Relaxed structures from a DFT study of interstitial H near the interface of amorphous HfO2 on amorphous In3GaZn2O8

They can include metastable forms and reference structures, such as a clean host or a free molecule. Learned potentials proposed many of the starting structures, and made any amorphous part.

A periodic cell (Ga10HHf40In30O160Zn20, charge +1), relaxed in r2SCAN:
261
Lattice="11 0 0 0 11 0 0 0 26.6804" pbc="T T T"
O 4.344 5.727 0.323
In 1.724 9.248 0.275
O 5.066 10.988 0.512
Ga 0.843 4.07 0.739
O 3.478 8.251 0.722
O 10.512 5.381 0.903
In 9.628 1.821 0.952
Zn 5.063 1.861 1.067
O 0.406 7.773 1.123
O 6.994 5.29 1.429
Zn 6.908 7.387 1.428
O 7.424 9.636 1.478
O 8.858 7.329 1.585
In 9.629 9.375 1.8
O 0.577 2.605 1.909
O 0.715 10.191 1.927
In 1.869 0.942 2.024
O 1.94 5.03 1.993
In 4.856 9.496 1.969
In 3.662 6.486 2.105
Zn 7.225 0.397 2.275
In 8.88 5.252 2.325
O 3.565 2.151 2.404
Ga 0.736 6.444 2.402
O 9.241 0.39 2.479
O 6.408 2.249 2.51
Zn 5.925 4.1 2.463
O 9.132 3.186 2.753
O 5.384 7.596 2.762
O 3.135 10.398 2.964
Zn 3.022 3.78 3.306
O 2.124 7.316 3.297
O 4.593 5.005 3.473
O 5.799 10.689 3.546
O 10.517 5.888 3.662
Zn 4.279 0.869 3.805
In 1.566 9.221 3.754
O 10.286 9.072 3.901
Zn 7.75 2.403 3.954
In 10.98 3.405 3.965
O 0.698 1.284 4.241
O 7.895 5.617 4.223
In 9.968 0.117 4.517
In 5.769 6.568 4.658
In 9.245 7.36 4.669
O 1.856 3.875 4.827
O 8.026 0.671 4.945
O 7.284 8.076 4.893
In 6.649 9.931 5.332
O 3.518 1.366 5.452
O 9.79 3.655 5.64
O 7.052 3.074 5.657
O 3.862 6.885 5.739
Ga 8.08 4.636 5.832
O 1.876 9.18 5.82
In 1.553 1.317 6.203
In 2.613 5.241 6.219
O 6.304 5.465 6.336
O 4.751 9.704 6.359
O 10.718 0.078 6.516
O 9.891 7.972 6.543
Ga 3.399 8.432 6.606
Zn 5.485 3.568 6.839
Ga 4.252 0.423 6.863
In 7.633 1.43 6.953
Zn 0.315 9.199 6.971
O 7.479 10.357 7.208
O 5.568 1.56 7.407
O 8.797 5.348 7.421
O 0.999 5.565 7.439
O 3.803 4.175 7.496
In 10.55 4.013 7.663
O 2.716 0.372 7.849
O 0.853 2.323 7.93
Ga 9.123 7.093 7.919
O 9.076 2.328 8.087
Zn 6.436 6.029 8.132
O 2.966 8.093 8.419
In 10.333 0.593 8.555
O 7.525 7.581 8.737
O 6.351 4.045 8.775
O 0.528 9.756 8.872
Zn 1.392 6.696 8.972
In 7.034 9.705 9.098
O 10.383 7.035 9.267
Zn 5.41 1.318 9.413
Zn 2.107 2.048 9.385
In 4.343 4.439 9.536
In 2.641 9.95 9.459
O 4.927 10.39 9.591
O 7.277 1.167 9.707
O 5.318 6.392 9.734
O 9.077 10.037 9.726
In 8.021 3.347 9.757
O 10.039 4.259 9.793
O 3.988 2.442 9.909
O 2.668 5.634 10.176
Ga 10.514 8.791 10.26
O 10.438 1.231 10.508
In 3.73 7.368 10.636
O 1.293 7.904 10.736
O 2.297 0.518 10.757
Ga 9.787 5.924 10.774
In 6.981 7.071 11.003
O 7.989 5.272 11.146
O 6.606 9.101 11.141
In 8.546 0.57 11.248
O 1.65 3.005 11.194
O 9.146 7.671 11.327
In 10.611 3.061 11.607
O 3.483 9.16 11.575
Ga 5.108 10.133 11.563
Zn 0.737 0.38 11.831
O 8.5 2.701 11.772
In 3.554 1.944 11.964
O 4.032 4.084 12.098
In 2.039 4.857 12.069
O 10.813 9.683 12.06
O 5.42 0.894 12.228
O 10.867 5.264 12.168
O 5.241 6.83 12.432
In 1.35 8.34 12.789
Zn 8.107 4.261 12.891
O 8.065 10.701 13.036
In 9.112 8.795 13.098
O 10.812 1.496 13.153
Ga 4.973 5.173 13.195
O 2.245 6.492 13.445
O 2.643 0.986 13.634
O 5.178 9.85 13.645
O 6.423 4.209 13.73
O 1.221 3.903 13.935
O 10.67 7.571 13.938
Zn 5.8 8.02 13.922
O 7.663 7.682 14.018
Hf 6.348 0.412 14.193
Zn 3.364 10.324 14.327
O 9.267 4.637 14.39
Hf 0.077 5.646 14.376
Zn 9.752 0.731 14.674
Hf 1.169 2.046 14.674
O 2.213 8.797 14.721
O 5.244 1.993 15.022
O 4.343 5.344 14.963
O 8.056 0.398 15.406
Hf 3.092 6.965 15.377
O 0.467 10.944 15.377
Zn 8.342 6.733 15.502
O 4.859 7.998 15.643
O 10.424 2.415 15.681
Hf 5.876 3.966 15.686
O 1.525 5.812 15.953
O 5.753 10.781 16.134
O 2.476 2.368 16.221
O 7.516 2.819 16.323
O 7.007 5.476 16.346
O 10.037 5.977 16.256
Hf 9.275 3.904 16.396
O 3.088 10.699 16.427
Hf 1.164 9.682 16.685
Hf 4.392 1.38 16.791
O 7.669 7.945 17.013
Hf 5.85 8.904 17.14
H 3.592 10.179 17.127
Hf 7.803 0.951 17.311
O 4.734 3.425 17.276
O 2.46 7.855 17.297
O 10.752 8.281 17.381
O 0.098 4.102 17.616
O 9.498 10.68 17.647
Hf 0.626 6.403 17.706
Hf 1.968 3.318 17.904
O 8.614 4.639 18.202
O 5.937 1.301 18.274
O 9.216 2.062 18.285
Hf 7.092 6.018 18.329
O 5.314 7.394 18.38
Hf 8.998 8.824 18.356
O 4.445 9.869 18.424
O 7.209 10.044 18.483
O 1.252 10.649 18.459
O 3.369 1.943 18.664
O 2.173 5.156 18.74
O 0.886 2.114 19.119
Hf 10.464 0.556 19.251
O 5.963 4.84 19.327
Hf 3.581 8.123 19.343
Hf 5.242 3.024 19.437
Hf 10.016 3.67 19.45
O 10.658 5.856 19.522
O 8.333 7.192 19.487
O 1.462 7.694 19.728
O 9.988 9.491 20.008
Hf 5.892 10.696 20.015
Hf 2.491 0.685 20.063
O 6.816 2.44 20.495
O 3.617 6.572 20.645
O 4.506 1.02 20.694
O 9.815 1.935 20.728
O 8.684 4.507 20.728
Hf 1.514 5.761 20.663
O 2.708 9.699 20.689
O 5.067 9.038 20.844
O 0.64 0.176 21.003
O 0.473 3.98 21.042
O 4.29 3.685 21.134
Hf 9.284 6.346 21.158
Hf 0.701 9.068 21.187
O 7.311 10.649 21.361
O 2.299 1.918 21.698
O 0.097 6.974 21.889
Hf 7.481 3.472 22.003
Hf 0.317 2.132 22.094
O 8.021 7.62 22.088
Hf 4.398 5.489 22.214
O 6.411 5.193 22.386
O 2.261 5.635 22.543
Hf 4.148 2.137 22.644
Hf 3.908 9.123 22.565
Hf 8.204 9.535 22.662
O 1.967 8.562 22.802
O 10.219 9.397 22.793
O 4.203 0.016 23.095
O 8.859 5.368 23.083
O 6.185 2.344 23.248
O 4.815 7.368 23.246
O 8.892 2.611 23.283
O 4.033 4.041 23.614
O 0.606 0.663 23.728
O 0.44 3.24 23.816
Hf 7.257 6.588 23.805
Hf 1.351 6.871 23.836
O 8.615 10.923 24.249
O 7.277 8.651 24.26
O 3.214 1.817 24.543
Hf 9.73 4.194 24.544
Hf 7.518 1.702 24.691
Hf 10.506 10.239 24.694
O 3.745 9.184 24.839
O 6.131 0.18 24.923
O 10.932 5.902 24.901
O 5.752 5.786 24.99
O 2.808 6.298 25.046
O 0.591 8.496 25.238
Hf 4.125 0.101 25.255
Hf 1.181 1.876 25.278
O 8.05 3.506 25.499
O 8.399 6.265 25.495
Hf 3.87 4.301 25.588
Hf 4.487 7.376 25.594
Hf 7.282 9.883 26.082
O 10.847 0.549 26.208
O 10.605 3.108 26.195
O 9.291 9.14 26.216
O 5.304 3.125 26.331
O 2.178 3.5 26.276
Zn 6.762 4.686 26.303
Hf 10.03 7.104 26.352
O 2.389 0.301 26.509
O 7.928 0.952 26.646
O 6.049 8.274 26.553

A periodic cell (Ga10HHf40In30O160Zn20, charge -1), relaxed in r2SCAN:
261
Lattice="11 0 0 0 11 0 0 0 26.6804" pbc="T T T"
O 4.346 5.737 0.324
In 1.73 9.255 0.261
O 5.065 0.003 0.524
Ga 0.849 4.078 0.744
O 3.475 8.258 0.733
O 10.518 5.393 0.907
In 9.631 1.829 0.955
Zn 5.076 1.874 1.079
O 0.407 7.787 1.125
O 7.001 5.298 1.435
Zn 6.911 7.396 1.431
O 7.425 9.646 1.482
O 8.861 7.338 1.598
In 9.63 9.389 1.797
O 0.591 2.611 1.919
O 0.72 10.204 1.916
In 1.885 0.948 2.009
O 1.946 5.041 1.992
In 4.864 9.501 1.969
In 3.668 6.495 2.108
Zn 7.229 0.405 2.288
In 8.887 5.255 2.33
O 3.577 2.158 2.418
Ga 0.738 6.453 2.4
O 9.244 0.401 2.49
O 6.424 2.261 2.523
Zn 5.941 4.11 2.479
O 9.141 3.19 2.754
O 5.387 7.601 2.769
O 3.138 10.405 2.96
Zn 3.032 3.791 3.31
O 2.124 7.329 3.292
O 4.602 5.013 3.474
O 5.801 10.695 3.554
O 10.518 5.9 3.659
In 1.56 9.235 3.741
Zn 4.274 0.864 3.827
O 10.284 9.082 3.89
Zn 7.766 2.41 3.977
In 10.995 3.392 3.978
O 7.89 5.612 4.227
O 0.701 1.276 4.258
In 9.963 0.117 4.535
In 5.771 6.573 4.68
In 9.246 7.364 4.656
O 1.864 3.909 4.817
O 7.29 8.088 4.867
O 8.024 0.674 4.963
In 6.652 9.933 5.349
O 3.513 1.358 5.471
O 9.79 3.644 5.631
O 7.051 3.075 5.673
O 3.85 6.891 5.72
Ga 8.077 4.637 5.844
O 1.867 9.204 5.802
In 1.549 1.259 6.23
In 2.618 5.242 6.245
O 4.742 9.7 6.338
O 6.312 5.484 6.365
O 10.7 0.061 6.533
O 9.918 7.955 6.518
Ga 3.383 8.437 6.596
Ga 4.258 0.412 6.887
Zn 5.496 3.58 6.87
In 7.62 1.423 6.99
Zn 0.321 9.187 6.986
O 7.453 10.354 7.233
O 5.558 1.566 7.421
O 8.82 5.335 7.411
O 3.819 4.2 7.523
O 1.005 5.551 7.46
In 10.556 3.999 7.672
O 2.712 0.321 7.847
O 0.863 2.308 7.93
Ga 9.125 7.09 7.895
O 9.091 2.321 8.078
Zn 6.458 6.022 8.201
O 2.936 8.08 8.383
In 10.313 0.577 8.585
O 7.525 7.592 8.644
O 6.364 4.035 8.773
O 0.507 9.743 8.88
Zn 1.401 6.706 8.995
In 7.018 9.619 9.121
O 10.37 7.018 9.244
Zn 5.425 1.296 9.445
Zn 2.092 2.046 9.412
In 2.629 9.912 9.475
In 4.365 4.433 9.576
O 4.95 10.38 9.573
O 7.298 1.21 9.714
O 9.047 10.033 9.743
In 8.027 3.337 9.775
O 10.031 4.244 9.792
O 5.386 6.353 9.846
O 3.996 2.435 9.909
O 2.684 5.642 10.184
Ga 10.492 8.777 10.278
O 10.425 1.22 10.532
O 2.287 0.52 10.739
In 3.791 7.311 10.742
O 1.22 7.866 10.749
Ga 9.773 5.919 10.76
O 1.63 3.014 11.172
O 7.991 5.243 11.159
O 6.536 9.037 11.156
In 8.527 0.566 11.281
In 6.97 7.023 11.312
O 9.147 7.672 11.304
O 3.419 9.158 11.467
In 10.597 3.053 11.639
Ga 5.061 10.118 11.578
O 8.489 2.689 11.795
Zn 0.754 0.386 11.874
In 3.587 1.938 11.968
O 4.019 4.083 12.105
In 2.013 4.848 12.066
O 10.8 9.688 12.079
O 5.447 0.866 12.22
O 10.838 5.257 12.165
O 5.116 6.844 12.533
In 1.313 8.325 12.792
Zn 8.059 4.226 12.922
O 8.06 10.614 13.039
In 9.083 8.745 13.118
O 10.774 1.5 13.169
Ga 4.915 5.163 13.264
O 2.212 6.476 13.43
O 2.545 1.022 13.547
O 4.965 9.829 13.578
O 7.63 7.323 13.679
O 6.374 4.198 13.761
O 1.181 3.901 13.923
O 10.629 7.557 13.942
Zn 5.881 8.139 14.038
Hf 6.363 0.21 14.272
Zn 3.264 10.397 14.348
O 9.229 4.628 14.406
Hf 0.043 5.634 14.384
Zn 9.765 0.724 14.707
Hf 1.149 2.057 14.701
O 2.18 8.766 14.709
O 4.268 5.278 15.011
H 6.908 9.373 14.963
O 5.218 1.914 15.079
O 8.062 0.529 15.41
Zn 8.233 6.645 15.4
Hf 3.077 6.954 15.373
O 0.454 10.951 15.39
O 10.41 2.442 15.697
Hf 5.811 3.866 15.72
O 4.824 7.944 15.674
O 1.488 5.82 15.944
O 2.438 2.423 16.226
O 6.955 5.438 16.344
O 9.999 5.982 16.251
O 3.069 10.77 16.295
O 5.779 10.857 16.279
O 7.481 2.845 16.411
Hf 9.25 3.912 16.426
Hf 1.345 9.748 16.665
Hf 4.321 1.253 16.843
O 7.698 7.898 16.978
Hf 5.878 8.943 17.065
Hf 7.778 0.961 17.335
O 4.671 3.42 17.33
O 2.484 7.825 17.309
O 10.8 8.312 17.375
O 0.102 4.12 17.63
Hf 0.614 6.437 17.685
O 9.483 10.707 17.657
Hf 1.99 3.341 17.918
O 8.619 4.665 18.231
O 9.216 2.081 18.302
Hf 7.077 6.041 18.301
Hf 9.03 8.821 18.307
O 5.947 1.306 18.359
O 5.346 7.43 18.371
O 4.5 9.895 18.495
O 7.231 10.018 18.477
O 1.283 10.68 18.486
O 3.35 1.928 18.691
O 2.175 5.187 18.746
O 0.877 2.142 19.133
Hf 10.474 0.566 19.241
O 5.96 4.862 19.323
Hf 3.627 8.154 19.301
Hf 5.243 3.037 19.43
Hf 10.031 3.68 19.45
O 10.667 5.886 19.527
O 8.336 7.21 19.477
O 1.475 7.724 19.744
O 10.01 9.486 19.988
Hf 5.887 10.685 19.984
Hf 2.501 0.676 20.075
O 6.821 2.505 20.528
Hf 1.524 5.795 20.644
O 3.629 6.6 20.643
O 4.523 1.028 20.725
O 9.822 1.945 20.74
O 2.726 9.708 20.718
O 8.719 4.524 20.759
O 5.093 9.033 20.9
O 0.643 0.188 21.014
O 0.491 3.998 21.049
O 4.277 3.7 21.134
Hf 9.284 6.376 21.127
Hf 0.707 9.08 21.175
O 7.334 10.66 21.343
O 2.308 1.924 21.714
O 0.09 6.992 21.899
Hf 7.49 3.511 22.021
Hf 0.33 2.153 22.079
O 8.023 7.635 22.098
Hf 4.393 5.504 22.191
O 6.405 5.227 22.386
O 2.266 5.655 22.538
Hf 4.158 2.147 22.634
Hf 3.909 9.136 22.558
Hf 8.196 9.554 22.653
O 1.961 8.575 22.817
O 10.21 9.419 22.793
O 4.203 0.026 23.116
O 8.845 5.38 23.108
O 6.19 2.372 23.275
O 8.894 2.623 23.306
O 4.796 7.377 23.28
O 4.035 4.06 23.613
O 0.611 0.673 23.734
O 0.442 3.251 23.822
Hf 7.255 6.608 23.805
Hf 1.349 6.882 23.821
O 7.263 8.671 24.265
O 8.608 10.936 24.258
Hf 9.733 4.204 24.545
O 3.218 1.836 24.551
Hf 7.52 1.722 24.7
Hf 10.502 10.254 24.684
O 6.132 0.198 24.936
O 10.928 5.917 24.903
O 3.73 9.202 24.871
O 5.757 5.794 24.999
O 2.798 6.309 25.058
O 0.582 8.51 25.241
Hf 4.126 0.119 25.257
Hf 1.183 1.89 25.275
O 8.063 3.519 25.527
O 8.39 6.299 25.513
Hf 3.874 4.31 25.582
Hf 4.481 7.385 25.586
Hf 7.28 9.893 26.081
O 10.845 0.564 26.208
O 10.614 3.121 26.206
O 9.289 9.154 26.223
O 5.308 3.137 26.339
O 2.183 3.511 26.282
Zn 6.763 4.702 26.307
Hf 10.032 7.118 26.351
O 2.389 0.32 26.517
O 6.041 8.288 26.564
O 7.928 0.961 26.659

A periodic cell (Ga10HHf40In30O160Zn20, charge -1), relaxed in r2SCAN:
261
Lattice="11 0 0 0 11 0 0 0 26.6804" pbc="T T T"
O 4.369 5.778 0.313
In 1.748 9.28 0.267
O 5.078 0.078 0.553
O 3.492 8.286 0.726
Ga 0.833 4.114 0.769
O 10.52 5.427 0.925
In 9.628 1.86 0.952
Zn 5.059 1.938 1.121
O 0.435 7.8 1.139
O 7.02 5.325 1.411
Zn 6.917 7.411 1.418
O 7.432 9.684 1.471
O 8.864 7.363 1.586
In 9.615 9.413 1.79
O 0.591 2.639 1.932
In 4.878 9.525 1.943
O 0.698 10.234 1.898
In 1.88 0.976 1.991
O 1.956 5.081 1.993
In 3.667 6.533 2.097
Zn 7.215 0.452 2.245
In 8.892 5.279 2.332
O 3.566 2.18 2.443
Ga 0.743 6.476 2.427
O 9.234 0.431 2.48
O 6.439 2.305 2.518
Zn 5.958 4.152 2.462
O 9.146 3.214 2.752
O 5.396 7.627 2.756
O 3.13 10.422 2.919
Zn 3.031 3.83 3.295
O 2.13 7.362 3.304
O 4.609 5.038 3.451
O 5.786 10.727 3.526
O 10.508 5.929 3.674
In 1.531 9.27 3.687
Zn 4.237 0.859 3.837
O 10.257 9.088 3.879
Zn 7.769 2.437 3.97
In 10.996 3.374 3.989
O 7.876 5.606 4.227
O 0.692 1.259 4.256
In 9.935 0.123 4.508
In 5.76 6.577 4.66
In 9.229 7.373 4.656
O 1.852 3.954 4.78
O 7.996 0.684 4.936
O 7.276 8.088 4.861
In 6.627 9.938 5.297
O 3.481 1.324 5.493
O 9.762 3.612 5.622
O 7.025 3.08 5.672
O 3.822 6.891 5.654
O 1.836 9.315 5.741
Ga 8.061 4.635 5.846
In 1.525 1.1 6.228
In 2.599 5.25 6.228
O 4.729 9.687 6.297
O 6.299 5.5 6.359
O 10.635 0.005 6.503
O 9.886 7.908 6.542
Ga 3.336 8.453 6.49
Ga 4.244 0.381 6.899
In 7.603 1.401 6.948
Zn 5.479 3.562 6.86
Zn 0.308 9.138 6.962
O 7.438 10.325 7.188
O 5.549 1.542 7.409
O 8.808 5.28 7.428
O 3.813 4.207 7.496
O 0.98 5.49 7.452
In 10.551 3.929 7.659
O 2.718 0.248 7.892
O 0.831 2.21 7.901
Ga 9.113 7.02 7.917
O 9.056 2.28 8.067
Zn 6.336 6.016 8.184
O 2.811 8.048 8.209
In 10.276 0.531 8.551
O 7.506 7.513 8.724
O 6.322 4.028 8.785
O 0.471 9.723 8.835
Zn 1.449 6.676 8.948
In 6.999 9.614 9.075
Zn 2.104 1.868 9.338
O 10.379 6.972 9.262
Zn 5.408 1.244 9.421
In 2.632 9.722 9.507
In 4.308 4.389 9.559
O 4.978 10.32 9.574
O 7.274 1.153 9.714
O 9.019 9.975 9.696
In 7.992 3.284 9.758
O 10.002 4.174 9.778
O 5.261 6.367 9.839
O 3.966 2.365 9.865
O 2.631 5.578 10.183
Ga 10.468 8.744 10.208
O 10.388 1.146 10.506
O 1.334 7.974 10.629
O 2.289 0.374 10.728
Ga 9.746 5.837 10.741
In 6.97 7.006 11.044
O 1.614 2.87 11.121
In 3.73 7.106 11.12
O 7.955 5.183 11.165
O 6.664 9.052 11.172
In 8.502 0.482 11.27
O 9.118 7.582 11.308
O 3.561 9.084 11.522
In 10.576 2.958 11.619
Ga 5.155 10.054 11.586
Zn 0.726 0.305 11.808
O 8.468 2.618 11.773
In 3.54 1.834 11.912
O 4.059 4.002 12.032
In 2.008 4.683 12.033
O 10.744 9.617 11.997
O 10.845 5.179 12.107
O 5.416 0.821 12.248
O 5.355 6.707 12.566
In 1.298 8.289 12.692
Zn 7.987 4.126 12.904
O 10.781 1.385 13.136
O 2.518 6.472 13.08
In 9.095 8.712 13.086
O 8.086 10.639 13.092
Ga 4.95 5.022 13.251
O 2.612 0.944 13.567
O 5.213 9.779 13.696
O 1.153 3.77 13.823
O 6.36 4.041 13.841
O 10.698 7.435 13.813
O 7.676 7.611 14.046
Zn 5.813 7.96 14.089
Hf 6.317 0.373 14.28
Hf 10.933 5.488 14.268
O 9.212 4.433 14.357
O 2.33 8.715 14.414
Zn 3.366 10.325 14.353
Zn 9.734 0.614 14.665
Hf 1.141 1.928 14.677
O 4.245 5.219 14.955
O 5.176 1.882 15.178
Hf 3.002 6.92 15.211
O 0.455 10.832 15.336
O 8.028 0.464 15.424
O 10.41 2.333 15.675
O 1.443 5.647 15.688
Zn 8.207 6.787 15.653
O 4.783 7.846 15.74
Hf 5.754 3.91 15.825
O 9.939 5.951 16.125
O 2.43 2.244 16.217
O 5.805 10.696 16.216
O 3.093 10.564 16.343
O 7.458 2.857 16.397
Hf 9.256 3.823 16.401
O 6.836 5.511 16.425
O 1.991 7.741 16.836
Hf 1.248 9.7 16.756
Hf 4.282 1.111 16.899
O 7.548 8.027 17.086
Hf 7.8 0.96 17.348
Hf 5.562 8.918 17.297
O 4.492 3.506 17.358
O 10.621 8.282 17.427
O 0.143 4.119 17.527
Hf 0.523 6.385 17.468
O 9.534 10.747 17.663
Hf 2.071 3.359 17.833
H 3.776 8.313 17.802
O 8.702 4.741 18.163
O 5.946 1.417 18.273
O 9.236 2.147 18.253
Hf 7.116 6.093 18.382
Hf 8.948 8.897 18.399
O 1.29 10.688 18.531
O 2.187 5.226 18.645
O 7.26 10.211 18.597
O 3.354 1.919 18.687
O 4.564 10.212 18.73
O 5.644 7.579 18.845
O 0.907 2.218 19.105
Hf 10.498 0.628 19.246
O 6.051 4.794 19.317
Hf 5.189 3.056 19.423
Hf 10.109 3.751 19.397
O 10.765 5.953 19.463
O 8.441 7.223 19.509
Hf 3.857 8.34 19.671
O 1.687 7.875 19.833
O 10.03 9.564 20.04
Hf 2.525 0.746 20.131
Hf 6.03 10.986 20.114
O 6.794 2.334 20.489
Hf 1.619 5.887 20.544
O 3.743 6.557 20.64
O 9.826 2.035 20.702
O 8.716 4.55 20.688
O 4.501 1.177 20.788
O 2.784 9.857 20.908
O 0.65 0.281 21.03
O 0.485 4.091 21.043
Hf 9.38 6.376 21.127
O 5.198 9.269 21.1
O 4.34 3.771 21.163
Hf 0.756 9.155 21.211
O 7.461 10.789 21.474
O 2.301 2.034 21.743
Hf 7.518 3.463 21.919
O 0.166 7.063 21.857
Hf 0.317 2.252 22.076
O 8.092 7.636 22.083
Hf 4.45 5.566 22.247
O 6.475 5.213 22.388
O 2.301 5.695 22.488
Hf 4.148 2.251 22.675
Hf 3.935 9.276 22.716
Hf 8.269 9.545 22.669
O 10.277 9.437 22.831
O 2.001 8.626 22.888
O 8.95 5.419 23.064
O 4.188 0.177 23.2
O 6.214 2.406 23.249
O 8.914 2.66 23.253
O 4.811 7.442 23.306
O 4.058 4.127 23.645
O 0.63 0.731 23.746
O 0.444 3.315 23.837
Hf 7.338 6.6 23.787
Hf 1.384 6.892 23.783
O 7.333 8.658 24.278
O 8.65 10.941 24.28
O 3.23 1.961 24.633
Hf 9.731 4.271 24.557
Hf 7.554 1.733 24.655
Hf 10.552 10.291 24.704
O 6.162 0.222 24.938
O 10.986 5.947 24.92
O 3.805 9.295 24.915
O 5.815 5.851 24.991
O 2.837 6.341 25.035
Hf 4.154 0.232 25.32
Hf 1.174 1.954 25.28
O 0.611 8.54 25.265
O 8.054 3.529 25.485
O 8.475 6.244 25.482
Hf 3.847 4.34 25.607
Hf 4.524 7.413 25.572
Hf 7.32 9.918 26.066
O 10.86 0.614 26.223
O 10.601 3.167 26.217
O 9.321 9.174 26.232
O 2.162 3.566 26.315
Zn 6.759 4.7 26.291
O 5.294 3.186 26.373
Hf 10.081 7.146 26.355
O 2.393 0.356 26.535
O 7.944 0.994 26.643
O 6.058 8.335 26.568
